Relaxed point defects in BiScO3 (R3c)

Each is one defect in a periodic cell, named by the atoms that it adds and removes. Nearby atoms may have rearranged, and its site needn't be the most stable one. Unless it was free, the lattice is the bulk crystal's, which may come from another functional.

One O vacancy (Bi12O35Sc12, charge +2), loosely relaxed in r2SCAN:
59
Lattice="5.7556 -6.646 -4.8076 -2.8778 8.3075 -4.8076 5.7556 6.646 4.8076" pbc="T T T"
O 3.388 0.094 -8.03
O 3.943 2.861 -7.927
Sc 2.955 1.451 -6.652
O 1.754 5.791 -5.664
O 5.289 -1.566 -5.578
O 4.655 1.169 -5.578
O 4.387 5.241 -5.645
Bi 5.743 3.303 -4.848
Sc 8.588 4.977 -4.15
Sc 5.726 0.029 -4.108
Sc 2.934 5.116 -4.038
O 3.374 -3.174 -3.271
O 4.114 3.61 -3.286
O 0.511 1.772 -3.156
O 6.246 1.797 -3.186
O 1.156 4.512 -3.158
O 6.792 4.55 -3.227
O 3.379 6.814 -3.156
O 1.313 8.664 -3.163
O 3.94 9.526 -3.243
O 7.012 -1.314 -3.143
O 4.005 -0.533 -3.139
O 7.095 8.718 -3.147
Bi 5.841 -3.117 -2.612
Bi 2.87 1.605 -2.376
Bi 8.603 1.639 -2.428
Bi 0.099 6.573 -2.397
Bi 5.751 6.726 -2.389
Sc 2.882 -1.726 -1.701
Sc 8.64 -1.67 -1.675
Sc 0.035 3.301 -1.705
Sc 5.753 3.357 -1.74
Sc 2.859 8.341 -1.681
O 8.119 0.136 -0.799
O 10.213 1.989 -0.804
O 7.543 2.875 -0.82
O 5.216 5.157 -0.812
O 1.596 6.985 -0.765
O 7.307 7.069 -0.771
O 2.351 10.127 -0.812
O 4.464 11.867 -0.831
O 1.823 12.873 -0.801
O 2.419 0.062 -0.735
O 4.485 2.032 -0.737
O 1.775 2.773 -0.749
O 4.669 7.945 -0.748
Bi 0.012 0.087 -0.073
Bi 5.738 0.15 -0.011
Bi 2.912 4.974 -0.015
Bi 8.635 4.981 -0.012
Bi 5.701 9.98 0.01
Sc 8.658 1.675 0.68
Sc 5.756 6.665 0.721
Sc 2.861 1.646 0.751
O 4.226 10.311 1.535
O 3.322 3.455 1.639
O 7.061 5.34 1.631
O 3.931 6.153 1.61
Bi 5.739 3.35 2.358

One O vacancy (Bi12O35Sc12, charge +1, atomic moments summing to 0.6 μB), loosely relaxed in r2SCAN:
59
Lattice="5.7556 -6.646 -4.8076 -2.8778 8.3075 -4.8076 5.7556 6.646 4.8076" pbc="T T T"
O 3.366 0.115 -8.023
O 3.976 2.815 -8.003
Bi 2.856 4.949 -7.234
Sc 2.93 1.531 -6.626
O 5.272 -1.543 -5.607
O 4.653 1.175 -5.594
O 4.437 5.283 -5.579
O 1.775 6.085 -5.571
Bi 5.754 3.304 -4.837
Sc 5.74 -0.011 -4.098
Sc 2.92 5.1 -4.051
O 3.369 -3.186 -3.222
O 7.037 -1.335 -3.166
O 3.967 -0.492 -3.174
O 0.496 1.78 -3.175
O 6.24 1.78 -3.191
O 4.144 3.637 -3.25
O 1.143 4.501 -3.181
O 6.823 4.521 -3.215
O 3.387 6.802 -3.156
O 1.316 8.66 -3.186
O 7.085 8.698 -3.179
O 3.952 9.509 -3.223
Bi 2.867 1.643 -2.413
Bi 8.612 1.639 -2.423
Bi 0.06 6.613 -2.404
Bi 5.759 6.693 -2.4
Sc 2.883 -1.681 -1.699
Sc 8.622 -1.68 -1.692
Sc 0.02 3.312 -1.702
Sc 5.752 3.341 -1.726
Sc 2.873 8.333 -1.695
O 2.387 0.103 -0.781
O 8.141 0.129 -0.798
O 4.472 2.01 -0.775
O 10.209 2.002 -0.802
O 1.791 2.814 -0.78
O 7.542 2.856 -0.806
O 5.253 5.143 -0.814
O 1.581 6.996 -0.781
O 7.327 7.05 -0.779
O 4.682 7.912 -0.769
O 2.372 10.117 -0.806
O 4.467 11.912 -0.814
O 1.813 12.846 -0.803
Bi 5.735 0.094 -0.024
Bi 2.866 4.976 0.005
Bi 8.63 4.982 0.001
Bi 5.735 9.973 -0.004
Sc 2.874 1.653 0.71
Sc 8.64 1.667 0.686
Sc 5.748 6.653 0.707
Sc 2.858 11.624 0.667
O 3.355 3.444 1.625
O 7.051 5.341 1.623
O 3.947 6.162 1.612
O 4.224 10.314 1.554
Bi 5.748 3.343 2.365
Bi 5.753 6.691 4.729

One Sc vacancy (Bi12O36Sc11, charge -3), loosely relaxed in r2SCAN:
59
Lattice="5.7556 -6.646 -4.8076 -2.8778 8.3075 -4.8076 5.7556 6.646 4.8076" pbc="T T T"
Bi 2.864 1.657 -9.328
O 3.406 -0.009 -8.016
O 4.047 2.941 -8.024
Bi 2.858 4.772 -7.202
O 5.255 -1.489 -5.64
O 4.423 5.299 -5.64
O 1.781 6.283 -5.554
O 4.859 1.242 -5.514
O 2.263 3.588 -5.517
Bi 2.85 -1.569 -4.855
Bi 0.099 3.312 -4.877
Bi 5.684 3.255 -4.866
Sc 5.794 -0.01 -4.107
Sc 2.843 5.023 -4.103
O 3.4 6.82 -3.252
O 3.339 -3.209 -3.153
O 7.079 -1.335 -3.212
O 3.957 -0.468 -3.225
O 0.486 1.781 -3.207
O 6.244 1.781 -3.179
O 4.164 3.67 -3.223
O 1.054 4.512 -3.207
O 6.874 4.479 -3.158
O 1.317 8.695 -3.211
O 6.934 8.692 -3.19
O 3.954 9.528 -3.195
Bi 2.846 1.657 -2.471
Bi 8.629 1.676 -2.416
Bi 5.996 6.739 -2.369
Bi -0.191 6.771 -2.393
Bi 2.876 11.611 -2.41
Sc 2.886 -1.666 -1.703
Sc 8.62 -1.684 -1.73
Sc -0.027 3.346 -1.735
Sc 5.738 3.358 -1.728
Sc 2.915 8.266 -1.738
O 4.428 2.026 -0.851
O 1.786 2.86 -0.854
O 2.416 0.142 -0.826
O 8.13 0.115 -0.82
O 10.176 2.059 -0.786
O 7.507 2.844 -0.799
O 4.724 7.809 -0.831
O 2.398 10.042 -0.811
O 4.466 11.945 -0.808
O 1.753 12.75 -0.79
O 5.216 5.056 -0.738
O 7.311 6.831 -0.681
O 1.691 6.969 -0.749
Bi 2.882 5.018 -0.051
Bi 5.731 -0.017 -0.046
Sc 2.909 1.692 0.643
Sc 8.59 1.709 0.685
Sc 5.753 6.617 0.707
Sc 2.87 11.547 0.675
O 3.389 3.444 1.596
O 7.059 5.32 1.641
O 3.945 6.17 1.605
O 4.159 10.285 1.635

One Bi vacancy (Bi11O36Sc12, charge -3), loosely relaxed in r2SCAN:
59
Lattice="5.7556 -6.646 -4.8076 -2.8778 8.3075 -4.8076 5.7556 6.646 4.8076" pbc="T T T"
O 3.42 -0.074 -7.728
O 4.097 2.99 -7.728
Bi 2.933 4.923 -7.217
Sc 2.894 1.663 -6.687
O 5.306 -1.554 -5.632
O 4.684 1.18 -5.577
O 2.404 3.453 -5.562
O 4.447 5.373 -5.617
O 1.765 6.158 -5.595
Bi 0.034 3.315 -4.864
Bi 5.743 3.339 -4.85
Sc 5.771 0.002 -4.132
Sc 2.858 5.007 -4.125
O 3.336 -3.208 -3.225
O 7.079 -1.313 -3.215
O 3.979 -0.506 -3.236
O 0.497 1.781 -3.228
O 6.178 1.79 -3.214
O 4.2 3.743 -3.212
O 1.072 4.499 -3.22
O 6.883 4.464 -3.228
O 3.345 6.796 -3.232
O 1.314 8.713 -3.219
O 3.96 9.479 -3.245
O 6.865 8.712 -2.89
Bi 2.92 1.635 -2.412
Bi 8.629 1.723 -2.412
Bi -0.108 6.619 -2.425
Bi 5.812 6.75 -2.408
Bi 2.852 11.591 -2.415
Sc 2.866 -1.668 -1.716
Sc 8.68 -1.626 -1.705
Sc -0.002 3.264 -1.736
Sc 5.751 3.375 -1.737
Sc 2.857 8.28 -1.737
O 2.555 0.138 -0.846
O 8.14 0.137 -0.805
O 4.464 2.076 -0.811
O 10.111 2.128 -0.837
O 1.791 2.838 -0.816
O 7.497 2.848 -0.808
O 5.274 5.109 -0.761
O 1.585 7.005 -0.777
O 7.328 6.984 -0.757
O 4.659 7.812 -0.808
O 2.412 10.044 -0.819
O 4.462 11.951 -0.806
O 1.735 12.669 -0.833
Bi 5.713 0.05 -0.031
Bi 2.893 4.974 -0.022
Bi 8.634 4.964 -0.04
Sc 2.766 1.615 0.681
Sc 8.717 1.602 0.692
Sc 5.773 6.628 0.709
Sc 2.893 11.717 0.68
O 3.368 3.453 1.559
O 7.08 5.323 1.588
O 3.966 6.165 1.589
O 4.189 10.289 1.554

One interstitial O atom (Bi12O37Sc12, charge -2), loosely relaxed in r2SCAN:
61
Lattice="5.7556 -6.646 -4.8076 -2.8778 8.3075 -4.8076 5.7556 6.646 4.8076" pbc="T T T"
O 3.405 0.053 -7.875
O 4.02 2.909 -7.888
Sc 2.891 1.657 -6.498
O 5.245 -1.396 -5.748
O 4.66 1.231 -5.552
O 1.783 6.117 -5.555
O 2.335 3.382 -5.507
O 4.525 5.293 -5.53
O 7.514 6.258 -5.453
Bi 3.039 -1.837 -4.753
Bi 5.698 3.313 -4.814
Bi 0.072 3.339 -4.745
O 4.587 -3.415 -4.467
Sc 5.754 -0.016 -4.159
Sc 2.856 4.993 -4.118
Sc 8.63 4.927 -4.048
O 7.035 -1.396 -3.266
O 7.129 8.615 -3.273
O 4.052 9.437 -3.258
O 4.066 -0.686 -3.16
O 6.118 1.745 -3.171
O 0.573 1.842 -3.236
O 4.173 3.677 -3.183
O 6.824 4.476 -3.192
O 3.331 6.775 -3.206
O 1.061 4.547 -3.143
O 1.376 8.774 -3.121
Bi 8.594 1.502 -2.596
Bi 5.852 -3.349 -2.488
Bi -0.002 6.65 -2.475
Bi 5.782 6.662 -2.391
Bi 2.886 1.702 -2.349
Sc 8.691 -1.721 -1.701
Sc 5.817 3.315 -1.702
Sc 2.897 8.326 -1.698
Sc 2.918 -1.613 -1.616
Sc -0.166 3.213 -1.543
O 10.247 1.385 -1.208
O 8.003 0.058 -0.875
O 7.649 2.773 -0.91
O 1.75 2.796 -0.803
O 5.338 5.093 -0.761
O 1.597 7.031 -0.765
O 7.298 7.033 -0.803
O 4.68 7.814 -0.793
O 2.574 10.113 -0.757
O 2.566 0.155 -0.706
O 4.458 2.126 -0.741
O 4.424 12.157 -0.595
Bi 2.906 14.76 -0.065
Bi 5.785 0.023 -0.008
Bi 2.915 4.947 -0.04
Sc 8.797 1.661 0.534
Sc 5.805 6.651 0.719
Sc 2.916 1.675 0.767
O 3.935 6.126 1.538
O 3.323 3.482 1.594
O 4.135 10.238 1.735
O 8.388 3.344 1.824
O 7.007 5.546 1.856
Bi 6.166 3.293 2.367

One interstitial O atom (Bi12O37Sc12, charge -1, atomic moments summing to 0.9 μB), loosely relaxed in r2SCAN:
61
Lattice="5.7556 -6.646 -4.8076 -2.8778 8.3075 -4.8076 5.7556 6.646 4.8076" pbc="T T T"
O 3.405 0.084 -7.903
O 4.009 2.929 -7.892
Bi 2.982 4.946 -7.228
Sc 2.886 1.651 -6.48
O 5.24 -1.419 -5.727
O 4.664 1.22 -5.553
O 4.5 5.282 -5.585
O 2.352 3.402 -5.532
O 1.783 6.118 -5.54
O 7.539 6.256 -5.475
Bi 2.956 -1.815 -4.763
Bi 0.04 3.345 -4.769
Bi 5.724 3.285 -4.816
O 4.601 -3.595 -4.551
Sc 5.759 -0.046 -4.151
Sc 8.619 4.937 -4.061
Sc 2.857 4.984 -4.098
O 7.053 -1.401 -3.25
O 4.074 -0.737 -3.178
O 6.145 1.735 -3.176
O 0.571 1.85 -3.233
O 4.173 3.662 -3.181
O 6.824 4.472 -3.185
O 3.349 6.763 -3.198
O 7.108 8.605 -3.248
O 4.019 9.438 -3.241
O 1.061 4.541 -3.148
O 1.359 8.747 -3.129
Bi 8.536 1.559 -2.592
Bi 0.015 6.669 -2.451
Bi 2.888 1.689 -2.36
Bi 5.781 6.655 -2.385
Sc 8.705 -1.699 -1.709
Sc 5.788 3.319 -1.699
Sc 2.896 8.327 -1.697
Sc 2.92 -1.621 -1.621
Sc -0.083 3.282 -1.623
O 10.244 1.53 -1.156
O 8.029 0.079 -0.868
O 7.628 2.781 -0.894
O 1.796 2.824 -0.818
O 1.591 7.032 -0.766
O 7.326 6.993 -0.792
O 4.693 7.829 -0.793
O 2.53 10.107 -0.751
O 2.532 0.147 -0.703
O 4.467 2.082 -0.749
O 5.328 5.087 -0.744
O 4.436 12.128 -0.607
Bi 5.763 -0.001 -0.006
Bi 2.931 4.969 -0.029
Bi 2.935 14.781 -0.012
Sc 8.715 1.619 0.59
Sc 5.8 6.668 0.722
Sc 2.924 1.687 0.762
O 3.375 3.494 1.587
O 3.946 6.174 1.578
O 4.144 10.256 1.701
O 8.419 3.354 1.8
O 7.022 5.529 1.818
Bi 6.131 3.32 2.378

One interstitial Sc atom (Bi12O36Sc13, charge +3), loosely relaxed in r2SCAN:
61
Lattice="5.7556 -6.646 -4.8076 -2.8778 8.3075 -4.8076 5.7556 6.646 4.8076" pbc="T T T"
O 3.453 0.006 -7.995
O 4.014 2.699 -7.985
Bi 3.236 5.258 -6.887
Sc 2.89 1.676 -6.551
O 5.305 -1.568 -5.613
O 4.682 1.159 -5.592
O 1.847 6.174 -5.564
O 2.564 3.443 -5.498
O 7.519 6.146 -5.507
O 4.563 5.543 -5.298
Bi -2.365 7.649 -5.098
Bi 0.109 3.242 -4.95
Bi 5.649 3.294 -4.765
Bi 2.706 8.301 -4.732
Sc 5.383 -4.636 -4.163
Sc 5.725 0.011 -4.099
Sc 8.574 4.832 -4.061
Sc 2.862 4.971 -3.934
O 3.664 -3.254 -3.408
O 0.623 1.818 -3.369
O 3.926 -0.427 -3.233
O 1.063 4.534 -3.202
O 7.102 8.904 -3.243
O 6.11 1.801 -3.138
O 4.128 3.63 -3.113
O 6.794 4.496 -3.142
O 3.273 6.824 -3.111
O 1.271 8.72 -3.073
O 3.856 9.574 -3.119
O 7.048 -1.193 -3.028
Bi 8.487 1.664 -2.475
Bi 5.741 6.663 -2.481
Bi 2.932 1.575 -2.4
Bi 0.032 6.664 -2.385
Bi 2.7 11.562 -2.446
Sc 3.011 -1.786 -1.909
Sc -0.02 3.353 -1.922
Sc 8.722 -1.503 -1.587
Sc 5.672 3.38 -1.645
Sc 2.884 8.311 -1.617
O 10.098 2.045 -1
O 5.13 5.225 -0.86
O 7.326 6.948 -0.908
O 2.655 -0.044 -0.761
O 8.031 0.22 -0.779
O 7.492 2.928 -0.782
O 4.752 7.933 -0.813
O 2.336 10.127 -0.786
O 4.315 12.282 -0.837
O 4.319 2.15 -0.683
O 1.361 2.581 -0.574
O 1.648 6.97 -0.645
Bi 8.661 4.978 -0.174
Bi 2.83 5.033 0.068
Sc 5.802 6.629 0.638
Sc 8.384 1.659 0.664
Sc 2.847 1.687 0.771
O 4.199 10.199 1.447
O 7.122 5.281 1.502
O 3.972 6.167 1.599
O 3.192 3.448 1.799

One interstitial Sc atom (Bi12O36Sc13, charge +2, atomic moments summing to 0.9 μB), loosely relaxed in r2SCAN:
61
Lattice="5.7556 -6.646 -4.8076 -2.8778 8.3075 -4.8076 5.7556 6.646 4.8076" pbc="T T T"
O 3.408 -0.003 -8.028
O 4.071 2.664 -7.968
Bi 3.191 5.268 -6.918
Sc 2.883 1.699 -6.539
O 5.247 -1.548 -5.645
O 4.67 1.162 -5.595
O 1.817 6.188 -5.567
O 2.654 3.482 -5.505
O 4.554 5.58 -5.326
Bi -2.387 7.72 -5.145
Bi 5.638 3.323 -4.775
Bi 2.713 8.309 -4.742
Sc 5.441 -4.71 -4.187
Sc 5.721 0.02 -4.117
Sc 8.597 4.813 -4.111
Sc 2.852 4.986 -3.948
O 3.604 -3.2 -3.39
O 3.907 -0.447 -3.255
O 0.639 1.767 -3.256
O 1.046 4.549 -3.213
O 6.82 4.497 -3.165
O 6.064 1.806 -3.149
O 4.139 3.708 -3.096
O 3.283 6.829 -3.13
O 1.281 8.714 -3.103
O 7.067 8.982 -3.117
O 3.872 9.524 -3.117
O 7.053 -1.156 -3.03
Bi 2.792 11.511 -2.457
Bi 2.972 1.565 -2.437
Bi 8.474 1.656 -2.442
Bi -0.021 6.675 -2.405
Bi 5.75 6.689 -2.429
Sc 2.927 -1.791 -1.862
Sc -0.017 3.351 -1.927
Sc 5.674 3.403 -1.658
Sc 8.752 -1.522 -1.592
Sc 2.849 8.285 -1.62
O 10.038 2.16 -0.963
O 4.478 11.786 -0.958
O 7.322 6.999 -0.862
O 2.732 0.051 -0.794
O 8.094 0.209 -0.75
O 7.445 2.894 -0.757
O 5.161 5.233 -0.836
O 4.707 7.918 -0.784
O 2.251 10.076 -0.79
O 1.835 12.767 -0.756
O 4.33 2.216 -0.674
O 1.606 6.955 -0.68
O 1.348 2.634 -0.53
Bi 8.689 4.956 -0.158
Bi 5.824 9.889 -0.165
Bi 2.838 5.035 0.084
Sc 8.404 1.678 0.692
Sc 5.812 6.645 0.676
Sc 2.871 1.71 0.757
O 4.21 10.16 1.421
O 7.081 5.262 1.567
O 3.973 6.19 1.611
O 3.162 3.48 1.779

One interstitial Bi atom (Bi13O36Sc12, charge +5), loosely relaxed in r2SCAN:
61
Lattice="5.7556 -6.646 -4.8076 -2.8778 8.3075 -4.8076 5.7556 6.646 4.8076" pbc="T T T"
O 4.01 2.567 -8.139
O 3.508 -0.011 -8.011
Bi 3.574 5.316 -6.791
Sc 2.936 1.638 -6.567
O 5.329 -1.643 -5.595
O 4.701 1.129 -5.618
O 2.984 3.532 -5.631
O 1.95 6.124 -5.648
O 7.569 6.149 -5.47
O 4.695 5.688 -5.11
Bi -2.269 7.683 -5.108
Bi 5.636 3.299 -4.764
Bi 2.652 8.264 -4.727
Bi 5.354 -4.361 -4.098
Sc 5.671 -0.019 -4.122
Sc 8.537 4.849 -4.052
Sc 2.866 4.971 -3.918
O 3.478 -3.221 -3.461
O 0.666 1.82 -3.404
O 3.872 -0.432 -3.28
O 1.063 4.533 -3.263
O 7.083 9.016 -3.212
O 6.117 1.784 -3.128
O 4.086 3.575 -3.09
O 6.756 4.525 -3.115
O 3.23 6.807 -3.065
O 3.824 9.584 -3.067
O 7.022 -1.142 -2.973
O 1.241 8.674 -3.03
Bi 8.333 1.667 -2.506
Bi 5.686 6.631 -2.487
Bi 2.926 1.571 -2.393
Bi 0.04 6.615 -2.409
Bi 2.777 11.573 -2.392
Sc -0.002 3.349 -2.015
Sc 3.067 -1.809 -1.926
Sc 5.627 3.39 -1.632
Sc 2.833 8.312 -1.584
Sc 8.848 -1.406 -1.527
O 10.143 1.98 -1.069
O 5.079 5.251 -0.884
O 7.3 6.991 -0.946
O 4.351 12.175 -0.918
O 7.982 0.258 -0.794
O 7.475 2.93 -0.821
O 4.689 7.936 -0.773
O 2.301 10.123 -0.753
O 2.766 -0.109 -0.722
O 1.435 2.561 -0.659
O 4.334 2.161 -0.612
O 1.675 6.928 -0.57
Bi 8.568 5.038 -0.21
Bi 5.733 9.838 -0.198
Bi 2.802 5.092 0.048
Sc 5.779 6.648 0.638
Sc 8.286 1.657 0.654
Sc 2.912 1.667 0.801
O 4.219 10.186 1.372
O 7.08 5.273 1.491
O 3.975 6.103 1.595
O 2.847 3.364 2.006

One interstitial Bi atom (Bi13O36Sc12, charge +3), loosely relaxed in r2SCAN:
61
Lattice="5.7556 -6.646 -4.8076 -2.8778 8.3075 -4.8076 5.7556 6.646 4.8076" pbc="T T T"
O 4.007 2.671 -7.974
Sc 3.002 1.727 -6.421
O 4.728 1.163 -5.561
O 2.321 3.449 -5.577
O 1.76 6.147 -5.644
O 4.442 5.253 -5.521
O 5.411 -1.599 -5.404
O 7.495 6.181 -5.439
Bi 5.742 -6.528 -4.838
Bi 5.813 3.426 -4.817
Bi 0.042 3.238 -4.747
Sc 2.829 4.959 -4.262
Sc 5.638 0.085 -4.024
O 3.365 6.828 -3.361
O 3.394 -3.135 -3.196
O 3.857 -0.366 -3.17
O 6.942 4.423 -3.184
O 1.103 4.45 -3.17
O 1.269 8.51 -3.181
O 3.835 9.631 -3.239
O 0.437 1.729 -3.143
O 6.281 1.785 -3.143
O 4.203 3.855 -3.054
O 7.101 8.808 -3.139
O 8.719 6.677 -2.997
O 6.753 -1.206 -2.74
Bi 6.51 6.68 -2.629
Bi 5.575 -3.344 -2.434
Bi 8.667 1.601 -2.401
Bi 2.85 1.661 -2.358
Bi 0.086 6.633 -2.342
Sc 2.839 8.515 -1.777
Sc 2.822 -1.654 -1.68
Sc 5.869 3.234 -1.677
Sc -0.056 3.305 -1.663
Bi 3.744 5.687 -1.576
Sc 8.607 -1.656 -1.446
O 1.627 6.976 -0.863
O 2.391 0.133 -0.799
O 7.663 2.848 -0.799
O 4.49 7.623 -0.797
O 2.322 10.157 -0.786
O 4.415 11.974 -0.787
O 8.115 0.147 -0.655
O 10.232 1.931 -0.737
O 4.439 2.029 -0.727
O 1.66 2.706 -0.657
O 5.644 5.041 -0.731
O 7.345 7.145 -0.667
Bi 5.774 0.041 -0.138
Bi 8.588 5.032 0.007
Bi 2.228 4.621 0.516
Sc 8.572 1.707 0.743
Sc 5.701 6.6 0.749
Sc 2.975 11.566 0.699
Sc 2.898 1.521 0.769
O 7.043 5.313 1.648
O 3.9 5.952 1.68
O 4.192 10.253 1.672
O 3.151 3.261 1.895
Bi 5.674 3.475 2.399

One interstitial Bi atom (Bi13O36Sc12, charge +4, atomic moments summing to 0.9 μB), loosely relaxed in r2SCAN:
61
Lattice="5.7556 -6.646 -4.8076 -2.8778 8.3075 -4.8076 5.7556 6.646 4.8076" pbc="T T T"
O 4 2.67 -7.973
Sc 3.016 1.715 -6.416
O 1.771 6.151 -5.659
O 4.754 1.157 -5.57
O 2.33 3.436 -5.567
O 4.457 5.245 -5.519
O 5.46 -1.6 -5.409
O 7.494 6.188 -5.448
Bi 5.73 -6.54 -4.837
Bi 5.83 3.432 -4.815
Bi 0.055 3.252 -4.749
Sc 2.825 4.971 -4.278
Sc 5.629 0.079 -4.031
O 3.372 6.81 -3.338
O 3.394 -3.139 -3.192
O 3.851 -0.362 -3.172
O 6.934 4.424 -3.169
O 1.101 4.459 -3.179
O 1.273 8.507 -3.181
O 3.831 9.628 -3.229
O 0.475 1.734 -3.13
O 6.244 1.789 -3.135
O 7.097 8.806 -3.134
O 4.163 3.926 -2.97
O 8.722 6.679 -3.008
O 6.787 -1.244 -2.807
Bi 6.527 6.692 -2.637
Bi 5.573 -3.376 -2.448
Bi 2.852 1.641 -2.367
Bi 8.66 1.603 -2.391
Bi 0.095 6.615 -2.353
Sc 2.828 8.527 -1.764
Sc 2.83 -1.659 -1.679
Sc 5.865 3.233 -1.662
Sc -0.063 3.297 -1.67
Bi 3.762 5.707 -1.577
Sc 8.601 -1.652 -1.453
O 1.666 6.951 -0.89
O 2.367 0.146 -0.809
O 7.649 2.859 -0.784
O 4.499 7.623 -0.8
O 2.266 10.159 -0.781
O 4.414 11.957 -0.793
O 8.095 0.155 -0.673
O 10.226 1.927 -0.745
O 4.458 1.996 -0.711
O 5.598 5.034 -0.692
O 7.351 7.121 -0.667
O 1.669 2.738 -0.629
Bi 5.748 0.079 -0.112
Bi 8.578 5.024 0.007
Bi 2.255 4.613 0.476
Sc 8.571 1.705 0.745
Sc 2.971 11.565 0.7
Sc 2.887 1.511 0.773
Sc 5.706 6.613 0.767
O 7.04 5.305 1.645
O 3.885 5.973 1.672
O 4.195 10.254 1.669
O 3.148 3.278 1.864
Bi 5.678 3.49 2.392

One interstitial Bi atom (Bi13O36Sc12, charge +2, atomic moments summing to 0.9 μB), loosely relaxed in r2SCAN:
61
Lattice="5.7556 -6.646 -4.8076 -2.8778 8.3075 -4.8076 5.7556 6.646 4.8076" pbc="T T T"
O 3.997 2.732 -8.009
Sc 2.99 1.748 -6.45
O 4.719 1.194 -5.592
O 1.76 6.193 -5.602
O 2.349 3.459 -5.549
O 4.41 5.312 -5.545
O 5.391 -1.621 -5.437
O 7.492 6.134 -5.446
Bi 5.82 3.433 -4.812
Sc 2.833 4.975 -4.194
Sc 5.647 0.11 -4.039
O 3.281 6.847 -3.322
O 3.397 -3.144 -3.18
O 3.874 -0.404 -3.192
O 0.498 1.764 -3.189
O 6.213 1.848 -3.208
O 6.933 4.444 -3.154
O 1.054 4.477 -3.206
O 3.873 9.626 -3.174
O 1.225 8.552 -3.122
O 7.11 8.81 -3.128
O 4.172 3.85 -3.023
O 8.723 6.693 -3.04
O 6.773 -0.986 -2.65
Bi 6.489 6.688 -2.662
Bi 5.626 -3.297 -2.389
Bi 8.686 1.51 -2.415
Bi 2.885 1.651 -2.404
Bi 0.096 6.683 -2.37
Sc 2.842 8.479 -1.78
Sc 2.824 -1.661 -1.668
Sc 5.868 3.216 -1.656
Sc -0.095 3.286 -1.748
Sc 8.652 -1.652 -1.541
Bi 3.789 5.637 -1.429
O 2.384 0.119 -0.8
O 10.218 1.921 -0.78
O 4.431 2.002 -0.766
O 1.649 2.643 -0.79
O 7.631 2.794 -0.769
O 1.596 6.962 -0.841
O 2.304 10.138 -0.785
O 4.436 11.954 -0.762
O 7.353 7.123 -0.704
O 4.474 7.653 -0.695
O 8.161 0.081 -0.562
O 5.653 4.957 -0.582
Bi 5.866 -0.055 -0.189
Bi -0.002 0.125 -0.054
Bi 8.568 5.008 0.023
Bi 5.793 9.882 -0.008
Bi 1.961 4.489 0.419
Sc 2.938 1.53 0.729
Sc 2.966 11.557 0.689
Sc 8.576 1.707 0.757
Sc 5.73 6.622 0.79
O 4.165 10.176 1.611
O 7.071 5.328 1.683
O 3.234 3.308 1.811
O 4.023 6.128 1.845
Bi 5.673 3.432 2.375

O in place of one Sc atom (Bi12O37Sc11, charge +1, atomic moments summing to 1.7 μB), loosely relaxed in r2SCAN:
60
Lattice="5.7556 -6.646 -4.8076 -2.8778 8.3075 -4.8076 5.7556 6.646 4.8076" pbc="T T T"
Bi 2.883 1.722 -9.284
O 3.539 -0.002 -7.975
O 4.044 3.017 -7.968
O 4.36 5.263 -5.692
O 5.186 -1.574 -5.602
O 5.053 1.18 -5.612
O 1.714 5.853 -5.646
O 1.716 0.871 -5.472
O 2.242 3.113 -5.5
O 2.671 1.813 -5.28
Bi 5.736 3.269 -4.929
Bi 2.885 -1.631 -4.826
Sc 8.573 4.969 -4.153
Sc 5.825 -0.023 -4.125
Sc 2.88 5.013 -4.112
O 3.244 -3.141 -3.319
O 7.081 -1.516 -3.301
O 6.788 4.554 -3.278
O 3.817 9.483 -3.335
O 4.054 -0.488 -3.175
O 6.297 1.793 -3.221
O 0.482 1.864 -3.213
O 4.136 3.637 -3.221
O 1.016 4.634 -3.167
O 3.542 6.74 -3.244
O 1.229 8.431 -3.181
O 6.875 8.697 -3.239
Bi 5.829 -3.325 -2.582
Bi 8.614 1.683 -2.491
Bi 5.717 6.765 -2.545
Bi 2.907 1.602 -2.389
Bi -0.106 6.606 -2.424
Sc 5.798 3.422 -1.784
Sc 2.875 -1.684 -1.709
Sc 8.638 -1.689 -1.721
Sc -0.015 3.272 -1.701
Sc 2.847 8.252 -1.75
O 7.983 0.124 -0.885
O 7.592 2.92 -0.912
O 2.374 10.049 -0.867
O 4.551 2.029 -0.774
O 10.181 1.976 -0.808
O 1.809 2.851 -0.781
O 5.554 5.265 -0.817
O 1.752 6.768 -0.796
O 4.688 7.889 -0.839
O 4.421 11.964 -0.807
O 1.755 12.807 -0.788
O 2.526 0.109 -0.747
Bi 5.734 0.052 -0.141
Bi 2.917 4.918 -0.092
Bi 5.597 10.008 -0.057
Sc 8.556 1.704 0.606
Sc 2.928 1.635 0.719
Sc 5.691 6.693 0.767
O 7.08 5.488 1.64
O 3.939 6.121 1.589
O 4.123 10.292 1.597
O 3.444 3.381 1.673
Bi 5.72 3.384 2.367
